Relaxed structures: MoTa on amorphous Al2O3

The learned potential PET-MAD made the oxide and the electrode by melting and quenching. DFT then relaxed the atoms toward forces of 0.1 eV/Å.

A periodic stack of oxide and electrode (Al58Mo36O87Ta36), relaxed in r2SCAN:
217
Lattice="10.5 0 0 0 10.5 0 0 0 26.7887" pbc="T T T"
O 7.787 7.899 0.206
Al 10.045 2.907 0.492
O 2.171 5.534 0.522
Al 0.52 5.954 0.725
O 7.155 5.085 0.788
O 1.258 2.876 1.074
O 4.404 4.263 1.214
O 9.197 1.485 1.37
O 6.481 2.453 1.375
O 10.02 4.605 1.378
O 3.007 9.154 1.468
Al 10.15 10.452 1.605
Al 5.126 9.729 1.656
O 6.874 10.205 1.653
O 3.436 1.734 1.935
Al 3.074 5.174 1.941
Al 7.544 8.511 1.883
O 0.611 7.267 1.99
Al 7.574 1.245 2.127
Al 4.871 2.763 2.129
O 5.742 8.091 2.088
O 1.144 0.552 2.18
O 9.23 9.129 2.397
Al 7.255 5.394 2.531
Al 2.136 7.998 2.503
Al 1.739 2.394 2.737
O 3.351 6.758 2.737
O 8.088 6.958 2.729
Al 2.748 0.125 2.93
Al 9.846 4.311 3.132
Al 9.736 7.442 3.219
O 8.119 4.055 3.31
O 2.459 4.162 3.266
O 4.538 10.273 3.292
Al 4.976 7.152 3.368
O 5.793 5.61 3.479
O 0.177 2.881 3.666
O 5.549 2.992 3.729
O 1.918 9.14 3.825
O 7.668 1.309 3.86
O 10.175 5.774 3.96
O 2.296 1.381 4.153
Al 7.372 2.941 4.535
Al 5.116 4.306 4.827
O 10.186 7.974 4.879
O 5.065 8.163 4.861
O 9.977 0.295 4.984
Al 2.56 4.595 5.021
Al 5.057 10.005 5.015
O 3.954 5.717 5.147
Al 0.621 9.45 5.053
Al 10.407 2.003 5.193
O 3.691 3.334 5.598
Al 8.202 0.573 5.739
Al 2.898 1.766 5.736
O 6.62 4.095 5.711
Al 10.32 6.321 5.694
O 8.738 2.415 5.792
O 6.465 0.091 5.878
O 3.674 0.152 6.01
O 1.272 5.222 6.006
Al 4.621 7.009 6.134
O 1.275 2.388 6.282
O 8.785 5.835 6.479
O 1.272 9.474 6.665
Al 7.21 5.095 7.064
O 5.816 6.28 7.146
O 3.458 7.817 7.132
Al 2.932 9.612 7.376
Ta 0.916 3.855 7.803
Ta 1.979 6.592 8.251
Ta 0.099 8.695 8.252
Mo 6.295 0.393 8.355
Mo 8.851 2.641 8.376
Ta 9.56 5.778 8.413
Mo 8.608 10.176 8.67
Mo 5.135 5.371 9.023
Ta 4.763 8.032 9.112
Mo 4.113 0.043 9.567
Ta 0.562 0.993 9.55
Ta 5.53 2.613 9.562
Mo 2.638 4.193 9.705
Mo 7.502 4.362 9.669
Mo 8.351 7.555 9.796
Ta 2.066 8.952 10.102
Mo 10.349 3.519 10.302
Mo 8.172 1.436 10.482
Mo 0.383 6.739 10.576
Mo 3.18 6.371 10.703
Mo 2.643 2.063 10.885
Ta 6.865 9.366 10.865
Ta 6.188 6.5 11.268
Ta 9.907 9.64 11.258
Mo 9.162 5.346 11.745
Ta 4.674 4.028 11.827
Mo 4.073 8.691 11.766
Ta 5.325 1.058 11.99
Ta 7.667 3.198 12.289
Ta 2.171 0.015 12.473
Ta 1.616 4.557 12.451
Ta 10.496 1.944 12.626
Ta 1.202 7.586 12.855
Ta 8.662 7.76 12.927
Ta 7.862 0.331 13.29
Ta 3.868 6.446 13.275
Ta 6.001 8.439 13.429
Mo 3.099 2.352 13.525
Ta 6.587 5.382 13.747
Mo 10.346 9.832 14.127
Mo 5.944 2.538 14.206
Mo 9.639 5.019 14.251
Ta 4.705 0.136 14.551
Mo 4.012 4.361 14.889
Mo 2.687 8.76 14.871
Mo 1.603 0.913 15.167
Ta 9.122 2.372 15.171
Mo 1.312 3.496 15.171
Mo 2.071 6.052 15.618
Ta 10.281 7.427 15.582
Ta 7.507 9.04 15.644
Mo 4.863 7.405 15.682
Ta 7.621 6.404 16.033
Mo 7.101 3.834 16.207
Mo 6.836 1.103 16.425
Mo 3.949 2.192 16.378
Ta 9.593 0.004 16.659
Ta 9.983 4.679 16.938
Mo 1.285 9.069 17.049
Ta 4.993 5.213 17.135
Ta 4.956 9.926 17.24
Mo 0.665 2.026 17.465
Mo 3.329 7.819 17.793
Mo 2.699 0.578 17.85
Ta 2.494 3.957 17.891
Mo 9.297 7.851 18.073
Mo 1.307 6.39 18.156
Mo 6.393 7.434 18.151
Mo 8.574 2.282 18.265
Ta 5.741 2.612 18.422
Ta 7.48 9.81 18.389
Ta 7.563 5.028 18.645
Al 10.331 4.314 19.561
O 4.107 7.934 19.725
O 3.018 3.444 19.857
O 6.296 3.989 19.99
Al 5.085 9.438 19.987
Al 1.956 1.94 20.232
O 8.498 1.899 20.346
O 6.882 6.577 20.259
O 9.638 7.842 20.357
Al 2.61 5.09 20.463
O 7.11 9.684 20.453
O 0.474 3.028 20.686
O 1.891 6.77 20.68
Al 7.921 8.013 20.664
O 0.756 0.591 20.954
Al 5.871 5.334 21.017
Al 7.42 0.787 21.187
O 10.069 5.261 21.198
O 4.169 5.641 21.314
Al 0.246 6.907 21.333
Al 9.91 1.593 21.428
Al 3.408 7.707 21.387
O 5.867 1.265 21.728
O 4.855 9.026 21.755
O 2.869 1.436 21.88
O 2.293 8.968 22.04
O 8.829 0.257 22.154
O 2.048 4.52 22.216
Al 1.75 0.085 22.259
Al 0.336 4.104 22.351
Al 4.44 1.774 22.544
O 7.856 8.032 22.471
O 6.435 5.417 22.743
O 10.256 2.514 22.957
Al 3.495 5.054 23.014
O 4.699 3.466 23.056
O 0.421 7.174 23.139
O 3.221 6.998 23.152
Al 5.387 9.582 23.326
Al 8.599 9.562 23.44
Al 6.902 6.978 23.498
Al 1.812 8.261 23.62
O 7.702 2.819 23.733
Al 6.306 3.919 23.741
O 1.042 10.041 23.847
O 6.949 10.174 23.851
O 4.476 0.558 23.98
O 10.055 4.766 23.98
O 5.513 7.927 24.108
Al 9.722 6.495 24.409
Al 7.515 1.206 24.524
Al 9.495 3.103 24.47
O 9.252 8.39 24.569
O 9.124 0.586 24.731
O 3.573 5.26 24.764
O 7.818 6.275 24.836
Al 4.077 7.043 24.859
Al 0.321 0.372 25.293
O 2.8 8.306 25.273
O 5.989 4.183 25.471
O 0.425 2.265 25.641
Al 4.757 1.203 25.653
O 6.425 1.696 25.77
O 3.711 2.655 25.959
O 2.039 0.441 26.113
O 8.707 3.27 26.136
Al 4.368 4.59 26.189
O 10.263 6.761 26.152
O 5.09 6.475 26.278
Al 9.358 8.324 26.287
Al 6.878 6.408 26.4
Al 2.117 2.146 26.539
Al 2.985 9.55 26.526
Al 7.019 3.359 26.688
O 10.288 9.755 26.737
O 4.619 10.267 26.735

A periodic stack of oxide and electrode (Al58Mo36O87Ta36), relaxed in r2SCAN:
217
Lattice="10.5 0 0 0 10.5 0 0 0 27.4048" pbc="T T T"
Al 8.799 8.754 0.016
Al 0.548 0.543 0.059
Al 2.754 6.096 0.237
O 6.131 3.572 0.34
O 3.486 4.387 0.258
O 4.034 1.436 0.47
O 8.881 4.743 0.519
O 6.201 6.062 0.494
Al 5.753 1.865 0.605
Al 2.864 2.763 0.661
Al 3.661 10.152 0.706
O 1.863 9.976 0.814
O 1.106 6.224 1.021
Al 5.721 7.798 1.046
Al 1.134 8.172 1.016
Al 7.211 4.784 1.197
O 3.961 7.143 1.261
O 9.844 8.368 1.508
Al 10.112 5.487 1.61
O 5.025 9.569 1.723
O 10.374 1.293 1.815
O 6.198 1.445 2.256
O 2.468 2.707 2.378
O 8.888 6.306 2.617
O 6.664 7.769 2.579
O 1.984 8.134 2.643
O 0.224 4.247 2.7
O 8.112 9.966 2.677
Al 0.721 2.53 2.761
Al 6.335 10.173 2.816
O 7.209 4.268 2.889
Al 8.535 8.163 2.871
Al 3.396 7.035 2.971
O 3.21 5.361 3.138
Al 9.417 0.655 3.325
Al 6.555 2.703 3.452
Al 3.251 3.759 3.665
Al 0.951 8.397 4.005
O 4.853 2.987 4.123
Al 8.041 5.555 4.059
O 7.971 1.831 4.153
O 10.201 9.651 4.17
O 0.242 1.732 4.253
Al 0.557 4.958 4.374
O 4.316 7.63 4.406
Al 6.188 7.665 4.359
O 6.082 9.556 4.472
O 0.773 6.706 4.564
O 8.15 7.65 4.585
O 1.822 3.744 4.787
O 9.392 4.815 4.94
O 6.484 5.907 4.968
O 1.831 8.764 5.443
Al 1.25 2.202 5.732
Al 4.691 2.531 5.903
Al 3.462 8.275 5.867
Al 7.832 1.895 5.958
Al 10.325 10.032 6.029
O 6.057 1.354 6.063
O 3.094 1.845 6.082
Al 5.919 10.039 6.207
O 8.879 0.527 6.386
Al 1.029 7.228 6.394
Al 8.383 7.688 6.384
O 7.713 3.596 6.465
O 4.166 9.764 6.467
O 1.136 0.549 6.562
O 4.986 4.123 6.556
O 10.039 8.334 6.587
Al 6.583 5.057 6.676
O 0.007 3.032 6.776
Al 9.384 4.593 6.792
O 6.982 8.702 6.803
O 0.473 5.642 6.974
O 8.19 6.046 6.969
O 2.774 7.076 6.973
Al 2.827 0.422 7.303
Mo 4.294 4.532 8.44
Mo 8.602 0.859 8.519
Ta 1.435 5.149 8.727
Ta 0.089 2.768 8.789
Mo 7.314 9.398 8.851
Mo 5.401 1.267 9.031
Mo 3.031 7.393 9.111
Mo 7.504 3.15 9.168
Mo 2.867 2.823 9.606
Ta 6.226 5.73 9.654
Ta 9.133 5.117 9.917
Mo 2.291 9.652 9.86
Ta 5.154 8.56 10.35
Ta 9.871 9.998 10.355
Ta 0.814 7.151 10.679
Mo 5.235 3.266 10.778
Ta 6.931 0.678 10.89
Mo 9.424 2.099 11.111
Ta 3.425 5.607 11.102
Ta 8.072 8.146 11.097
Ta 4.081 0.568 11.226
Mo 1.355 1.278 11.177
Ta 0.777 4.167 11.504
Ta 7.548 3.705 12.104
Mo 6.233 6.396 12.085
Ta 3.121 8.301 12.273
Mo 3.015 2.954 12.467
Ta 9.385 6.136 12.534
Ta 0.287 8.773 12.9
Mo 5.809 9.535 12.864
Ta 8.528 0.61 13.149
Mo 5.511 1.684 13.249
Mo 1.768 5.989 13.37
Mo 0.486 1.495 13.597
Mo 4.884 4.319 13.638
Ta 2.708 0.273 13.757
Ta 7.9 8.24 14.009
Ta 9.703 3.832 14.101
Ta 4.829 6.954 14.308
Ta 7.435 5.524 14.466
Mo 7.132 2.815 14.818
Mo 1.791 3.382 14.771
Ta 2.178 8.177 15.217
Ta 10.166 6.669 15.257
Mo 9.974 9.622 15.298
Mo 4.201 2.278 15.417
Ta 4.538 9.649 15.469
Ta 7.166 10.476 15.543
Mo 9.589 1.873 15.932
Mo 2.951 5.376 15.915
Ta 1.721 0.725 16.379
Ta 5.607 4.712 16.514
Mo 7.333 7.49 16.578
Mo 8.329 4.502 16.792
Ta 0.501 4.018 17.043
Mo 4.562 7.288 17.11
Ta 6.874 2.038 17.311
Mo 0.369 8.701 17.505
Mo 3.017 3.188 17.624
Mo 1.741 6.641 17.697
Mo 4.506 1.027 17.774
Ta 9.067 0.16 17.854
Mo 6.252 9.509 17.981
Ta 3.13 9.273 18.127
Ta 9.409 6.483 18.216
Mo 0.924 1.401 18.706
Mo 3.948 5.533 18.868
Ta 6.694 6.238 18.901
Ta 9.035 2.896 19.006
Mo 5.367 3.613 19.082
Mo 8.328 8.698 19.356
Ta 6.913 1.197 19.835
O 3.22 9.08 20.131
O 0.924 0.254 20.484
O 10.432 2.589 20.528
Al 4.679 7.978 20.526
Al 0.34 6.7 20.647
O 3.8 6.375 20.737
O 6.399 7.219 20.727
Al 7.309 3.983 20.882
Al 9.763 0.756 20.956
O 6.018 2.62 21.066
O 1.281 5.278 21.149
Al 1.879 9.499 21.177
O 9.117 9.528 21.166
Al 3.036 4.943 21.529
Al 0.671 3.687 21.69
O 1.376 7.853 21.717
Al 7.64 6.643 21.844
O 9.442 6.819 21.917
O 2.379 3.267 22.001
O 4.825 8.937 22.098
O 6.81 0.484 22.391
O 7.179 5.038 22.461
Al 9.32 8.489 22.55
Al 5.658 2.079 22.743
O 9.753 0.992 22.845
O 2.163 10.206 22.786
Al 6.354 9.324 22.914
O 7.593 8.094 22.976
O 4.643 3.551 23.08
O 10.309 4.096 23.103
O 3.172 5.768 23.191
Al 2.058 7.154 23.227
O 4.25 1.1 23.335
Al 3.054 2.457 23.422
Al 3.835 9.803 23.383
Al 8.117 1.113 23.488
O 7.141 2.608 23.733
O 10.379 9.089 23.765
Al 0.716 0.231 23.881
Al 7.138 4.351 24.107
O 1.505 1.814 24.206
O 3.006 8.331 24.225
Al 4.127 4.747 24.287
Al 10.259 5.281 24.306
O 0.753 6.75 24.357
O 5.443 9.478 24.437
O 7.877 0.051 24.877
O 3.016 3.568 24.992
O 8.546 5.006 24.979
O 5.713 4.764 25.167
Al 0.408 8.375 25.347
Al 1.435 2.982 25.507
O 0.832 10.193 25.707
O 0.386 4.373 25.791
Al 3.444 7.99 25.87
O 3.922 6.282 26.145
Al 6.078 9.743 26.051
O 8.956 2.424 26.203
Al 8.227 0.92 26.339
Al 9.228 4.077 26.337
O 9.632 7.779 26.318
O 4.357 9.275 26.687
O 1.933 7.782 26.773
O 6.508 0.81 26.861
Al 5.141 4.994 26.888
O 1.47 2.172 27.116
O 6.965 8.649 27.252
O 9.288 10.447 27.313

A periodic stack of oxide and electrode (Al58Mo36O87Ta36), relaxed in r2SCAN:
217
Lattice="10.5 0 0 0 10.5 0 0 0 27.5049" pbc="T T T"
O 4.146 5.174 0.021
O 4.816 2.283 0.07
O 10.384 7.199 0.169
Al 5.999 8.474 0.244
O 6.992 3.966 0.356
O 6.054 10.187 0.351
O 0.552 1.535 0.643
Al 5.297 3.951 0.569
O 7.715 8.012 0.73
Al 0.769 3.292 0.913
Al 2.618 5.188 0.937
Al 5.872 1.175 1.126
O 4.585 7.946 1.098
O 0.664 9.433 1.242
Al 8.062 3.415 1.584
O 2.414 3.547 1.694
O 9.786 3.804 1.714
O 7.514 1.677 1.845
O 1.863 6.46 1.873
Al 0.522 7.691 1.904
Al 0.882 0.487 2.079
O 5.006 3.995 2.372
O 4.813 1.365 2.542
Al 7.895 7.708 2.474
O 9.438 6.84 2.666
O 2.395 0.945 2.801
Al 3.567 2.737 2.81
Al 4.715 7.588 2.772
O 6.385 6.826 2.892
O 7.801 4.448 3.013
Al 8.249 0.614 3.076
O 10.017 0.716 3.149
O 7.746 9.364 3.205
Al 6.165 5.045 3.271
Al 9.556 5.058 3.336
Al 3.844 0.16 3.403
O 3.848 6.314 3.58
O 0.822 4.884 3.678
Al 2.011 6.296 3.726
O 1.175 7.966 3.683
O 4.434 9.041 3.715
O 3.115 3.074 4.569
O 8.069 1.069 4.792
O 4.201 0.558 5.049
Al 10.157 0.876 5.002
O 5.861 5.161 4.994
O 0.021 2.615 5.116
Al 1.504 3.994 5.118
Al 0.586 8.817 5.117
Al 7.846 9.307 5.056
O 9.235 5.118 5.177
O 9.532 9.633 5.238
O 7.945 7.53 5.326
O 2.416 5.606 5.367
O 1.246 10.454 5.444
Al 4.13 5.844 5.491
Al 4.719 9.33 5.598
Al 6.537 6.646 5.829
O 5.006 7.463 5.831
Al 3.895 2.05 5.859
O 6.429 9.925 5.893
Al 9.254 6.547 6.235
O 0.299 7.497 6.224
Al 9.571 3.655 6.276
Al 7.135 1.264 6.377
O 5.542 2.34 6.556
O 7.858 3.097 6.571
O 3.309 9.311 6.708
O 0.8 4.202 6.762
Al 6.286 4.096 7.024
O 4.526 4.83 7.009
Al 1.976 0.038 7.108
O 2.731 1.678 7.087
O 7.183 5.709 7.129
Ta 0.314 7.478 8.272
Ta 0.554 4.714 8.629
Mo 3.584 8.678 8.613
Mo 9.687 0.386 8.667
Mo 8.339 2.557 8.738
Ta 5.581 1.986 8.822
Ta 8.404 5.806 8.822
Ta 4.016 4.527 8.943
Mo 2.929 2.086 9.125
Mo 6.982 10.371 9.32
Mo 5.581 7.475 9.725
Mo 1.258 9.614 9.715
Mo 0.464 2.179 9.845
Ta 2.501 6.778 10.001
Ta 8.69 8.503 9.957
Mo 6.502 4.096 10.183
Mo 4.381 10.451 10.225
Mo 10.403 6.584 10.832
Mo 9.283 3.942 11.002
Ta 1.929 4.168 11.116
Ta 9.525 0.655 11.395
Mo 6.87 1.228 11.478
Ta 4.605 2.751 11.472
Mo 4.558 5.887 11.513
Ta 7.659 6.205 11.477
Mo 3.393 8.691 11.627
Ta 2.068 0.926 11.807
Mo 6.132 8.654 11.811
Ta 0.693 8.594 12.387
Mo 8.637 8.911 12.506
Ta 4.397 0.246 13.139
Ta 0.439 2.934 13.083
Ta 2.494 6.289 13.151
Mo 8.148 3.924 13.336
Mo 10.029 6 13.291
Mo 3.177 3.598 13.544
Ta 5.472 5.036 13.723
Mo 7.394 6.87 13.943
Mo 0.313 0.341 14.107
Ta 6.065 2.202 14.05
Mo 4.743 7.851 14.08
Mo 8.422 1.079 14.175
Mo 2.535 9.22 14.296
Mo 6.636 9.724 14.35
Ta 9.452 8.664 14.976
Mo 2.346 1.554 15.092
Mo 9.905 3.12 15.449
Mo 1.672 4.463 15.537
Ta 1.22 7.218 15.528
Ta 9.254 5.834 15.833
Mo 7.006 4.381 15.884
Ta 4.6 0.163 16.055
Ta 4.004 5.741 16.113
Ta 4.218 3.012 16.191
Ta 6.6 7.208 16.451
Mo 10.026 0.759 16.737
Ta 7.03 1.786 16.726
Mo 3.829 8.238 16.791
Mo 7.62 9.806 16.782
Ta 1.678 9.841 16.887
Ta 1.488 2.438 17.472
Ta 9.75 8.23 17.697
Mo 0.321 5.193 17.764
Ta 9.057 3.296 17.963
Ta 5.818 4.339 18.122
Mo 2.078 7.074 18.083
Ta 2.98 4.516 18.521
Ta 8.077 5.906 18.523
Ta 5.7 9.547 18.526
Ta 8.584 0.453 18.87
Ta 5.109 6.877 18.924
Mo 7.783 8.249 19.443
O 8.982 2.356 20.161
Al 7.576 3.592 20.371
O 1.422 7.538 20.483
O 2.505 4.665 20.582
O 5.478 10.073 20.628
Al 2.76 6.421 20.742
O 4.373 7.256 20.875
O 6.221 2.49 21.056
O 1.143 2.056 21.249
Al 8.915 6.31 21.193
Al 1.262 9.025 21.32
O 2.843 9.87 21.305
O 10.464 10.247 21.371
Al 6.431 0.762 21.511
Al 9.907 1.575 21.529
O 8.392 8.07 21.525
Al 4.409 8.946 21.45
O 3.559 2.361 21.743
Al 2.109 3.456 21.719
O 7.948 4.819 21.723
O 8.155 0.546 21.768
Al 2.47 0.982 21.878
Al 8.988 9.556 22.174
Al 5.065 3.141 22.295
O 5.183 4.895 22.398
O 2.719 6.363 22.618
O 10.016 6.284 22.723
O 5.697 0.5 23.121
O 4.7 8.406 23.12
O 1.1 8.583 23.079
O 9.92 2.28 23.246
Al 6.916 4.855 23.16
Al 4.523 6.449 23.163
Al 1.162 6.836 23.271
O 6.848 3.047 23.409
O 1.837 0.69 23.508
O 1.883 3.652 23.498
O 6.43 6.438 23.803
O 9.376 9.775 23.895
Al 8.468 2.771 24.105
O 4.606 2.945 24.085
Al 0.671 9.946 24.253
Al 5.9 1.732 24.427
Al 1.177 2.138 24.382
O 8.506 4.532 24.45
Al 9.464 5.968 24.412
Al 5.109 9.619 24.449
Al 3.286 3.927 24.649
O 3.923 5.626 24.836
O 0.654 6.198 24.925
O 6.853 9.199 24.965
O 7.665 1.452 25.075
Al 6.938 7.427 25.114
Al 8.297 10.298 25.226
O 4.813 0.661 25.393
O 0.279 1.018 25.428
O 8.643 7.163 25.505
O 4.136 8.558 25.609
O 2.551 2.634 25.696
O 1.096 9.132 25.78
Al 4.22 6.643 26.329
Al 3.635 1.403 26.482
O 5.955 7.102 26.512
Al 2.693 8.92 26.504
Al 0.993 6.334 26.642
O 9.204 9.809 26.678
Al 0.532 0.059 26.948
O 2.544 7.125 26.864
O 2.617 0.097 27.1
Al 9.036 8.088 27.053
O 1.231 4.714 27.338

A periodic stack of oxide and electrode (Al58Mo36O87Ta36), relaxed in r2SCAN:
217
Lattice="10.5 0 0 0 10.5 0 0 0 28.2162" pbc="T T T"
O 8.23 10.185 0.022
O 4.917 3.208 0.143
Al 2.168 8.686 0.081
Al 4.044 1.682 0.267
O 6.056 7.865 0.436
Al 10.155 10.155 0.505
O 5.447 0.41 0.589
Al 9.617 5.824 0.629
Al 2.396 6.043 0.675
Al 6.469 3.633 0.818
O 9.04 4.105 0.828
Al 4.926 9.241 0.766
O 1.521 10.125 0.765
O 10.152 1.34 0.983
Al 7.13 0.515 1.081
O 7.45 2.226 1.159
O 0.728 5.615 1.229
O 8.516 6.956 1.351
Al 1.528 1.358 1.517
O 2.719 7.651 1.474
Al 6.797 6.737 1.652
O 6.026 5.13 1.771
Al 9.256 2.598 1.881
O 9.993 9.077 1.89
O 3.412 1.681 2.067
O 2.876 4.972 2.197
O 0.722 2.881 2.531
O 4.494 9.335 2.482
O 7.254 9.956 2.537
Al 1.173 4.613 2.689
Al 8.489 8.517 2.709
Al 4.5 5.122 2.841
Al 3.385 8.06 3.036
O 1.12 0.458 3.24
O 7.082 7.477 3.236
Al 0.543 9.294 3.345
O 4.545 6.779 3.413
O 8.594 2.444 3.473
Al 4.085 2.261 3.603
Al 5.767 10.009 3.638
O 5.606 1.268 3.905
O 4.888 3.845 3.963
O 1.929 8.294 4.036
O 0.271 4.956 4.093
Al 0.989 1.964 4.154
O 9.564 8.627 4.16
Al 7.331 1.856 4.52
O 2.568 2.74 4.499
Al 5.878 7.324 4.529
O 5.393 8.921 4.932
O 7.976 0.473 5.33
O 2.732 5.81 5.404
O 6.176 5.848 5.396
O 0.378 1.543 5.707
Al 1.921 7.315 5.652
O 6.913 3.042 5.777
Al 2.584 4.114 5.773
Al 5.541 4.183 5.79
Al 10.376 5.145 5.771
Al 9.463 8.189 5.852
O 0.193 6.911 5.991
Al 9.399 0.707 6.236
O 7.853 7.811 6.376
O 4.06 3.555 6.543
O 8.737 4.957 6.482
O 0.981 3.948 6.558
O 10.12 9.61 6.621
Al 7.339 6.138 6.773
O 2.329 8.538 6.87
Al 7.961 3.424 7.225
O 9.244 2.115 7.396
Al 0.625 2.381 7.541
O 6.299 4.771 7.592
Al 1 9.395 7.772
Mo 4.248 9.025 8.13
O 1.247 0.642 8.168
Ta 6.989 8.499 8.336
Mo 3.826 2.764 8.543
Ta 5.452 6.447 8.882
Mo 8.347 5.797 9.341
Mo 2.557 7.752 9.347
Ta 6.107 3.539 9.399
Mo 3.378 4.814 9.629
Mo 8.589 2.401 9.671
Ta 3.018 0.411 9.837
Mo 5.596 0.797 9.955
Ta 0.192 0.34 10.083
Ta 10.146 8.085 10.064
Mo 0.478 5.675 10.191
Ta 1.238 3.144 10.33
Mo 8.046 10.369 10.251
Ta 4.935 8.632 10.666
Ta 7.615 7.677 10.991
Mo 8.703 4.682 11.401
Ta 5.838 5.435 11.504
Ta 3.94 2.937 11.612
Ta 2.951 6.095 11.683
Ta 2.074 8.814 11.838
Ta 6.679 2.384 12.034
Ta 9.411 1.939 12.087
Mo 1.617 1.046 12.273
Ta 4.237 0.178 12.562
Ta 0.108 6.692 12.652
Ta 9.759 9.57 12.698
Ta 6.918 9.967 12.742
Mo 1.217 3.842 12.782
Ta 5.015 7.515 13.24
Ta 7.835 7.071 13.714
Ta 9.08 4.301 13.965
Mo 6.475 4.513 14.04
Ta 3.896 4.678 14.003
Mo 5.427 1.785 14.363
Mo 2.508 7.088 14.387
Ta 0.178 1.661 14.499
Mo 1.397 9.575 14.497
Ta 2.845 1.904 14.755
Ta 8.012 1.37 14.869
Mo 4.044 9.429 14.995
Mo 1.447 4.362 15.249
Mo 6.587 9.146 15.338
Mo 0.04 6.625 15.38
Mo 9.278 9.105 15.419
Mo 5.279 6.488 15.725
Ta 8.022 6.246 16.337
Mo 6.889 3.464 16.454
Ta 9.483 3.566 16.484
Ta 4.311 3.45 16.623
Mo 2.857 5.941 16.86
Mo 1.474 8.462 16.878
Ta 5.352 0.697 16.997
Ta 10.464 0.596 17.058
Mo 2.684 0.433 17.276
Ta 4.228 8.369 17.39
Mo 7.91 0.515 17.494
Ta 1.557 3.002 17.612
Mo 6.851 8.479 17.647
Ta 0.27 5.746 17.819
Mo 9.429 8.332 17.952
Mo 5.764 5.397 18.348
Mo 8.196 5.239 18.732
Mo 9.26 2.768 18.847
Ta 6.337 2.702 18.858
Mo 3.615 4.404 19.089
Mo 3.845 1.928 19.2
Mo 1.111 9.513 19.223
O 9.626 6.709 19.418
Mo 1.286 1.28 19.706
Ta 9.212 0.339 19.757
Al 0.594 4.081 20.219
Al 10.308 7.069 20.966
O 1.048 8.339 20.962
O 3.365 4.338 21.203
O 3.173 1.322 21.281
O 0.837 5.603 21.26
Al 5.256 5.364 21.433
O 0.965 2.761 21.57
O 9.085 0.591 21.819
O 6.895 6.18 21.791
Al 9.696 2.372 22.044
Al 2.73 2.929 22.127
O 9.115 7.868 22.051
Al 2.412 5.642 22.172
O 8.749 3.808 22.293
O 4.027 6.443 22.316
Al 1.567 8.753 22.549
O 3.209 9.325 22.641
Al 9.269 9.566 22.701
Al 3.829 0.515 22.787
Al 7.548 4.865 22.834
O 5.887 4.16 22.896
Al 7.437 7.478 22.905
O 1.821 7.115 23.235
O 2.226 4.253 23.338
O 3.894 2.241 23.431
Al 4.014 7.831 23.447
O 5.764 8.009 23.502
O 0.368 9.636 23.489
O 7.785 9.254 23.569
O 9.959 2.178 23.869
Al 5.476 2.915 24.113
O 8.005 6.166 24.102
O 4.817 10.495 24.184
Al 6.236 9.493 24.337
O 6.925 2.034 24.562
Al 1.154 6.464 24.744
O 10.434 5.193 24.818
Al 8.579 1.708 24.936
Al 0.085 3.448 24.943
Al 2.932 4.046 24.924
O 10.486 7.715 25.189
O 3.58 8.197 25.195
O 9.082 0.058 25.424
O 2.614 5.713 25.376
Al 0.321 9.571 25.375
O 4.602 3.79 25.479
Al 9.126 6.532 25.488
O 1.695 2.924 25.582
O 1.828 10.443 25.729
Al 4.079 9.874 25.943
O 9.228 2.963 26.113
O 5.947 9.311 26.1
O 5.305 6.392 26.348
O 8.01 7.807 26.343
Al 2.241 1.47 26.5
Al 3.48 6.82 26.466
O 3.959 1.04 26.677
Al 8.595 9.436 26.724
Al 6.314 7.709 26.819
Al 5.056 4.616 27.038
O 9.301 5.668 27.091
O 10.326 9.31 27.161
Al 8.583 4.066 27.284
O 6.865 4.36 27.43
O 1.913 7.204 27.404
O 3.793 9.043 27.644
O 3.656 5.472 27.804
O 2.212 2.009 28.171
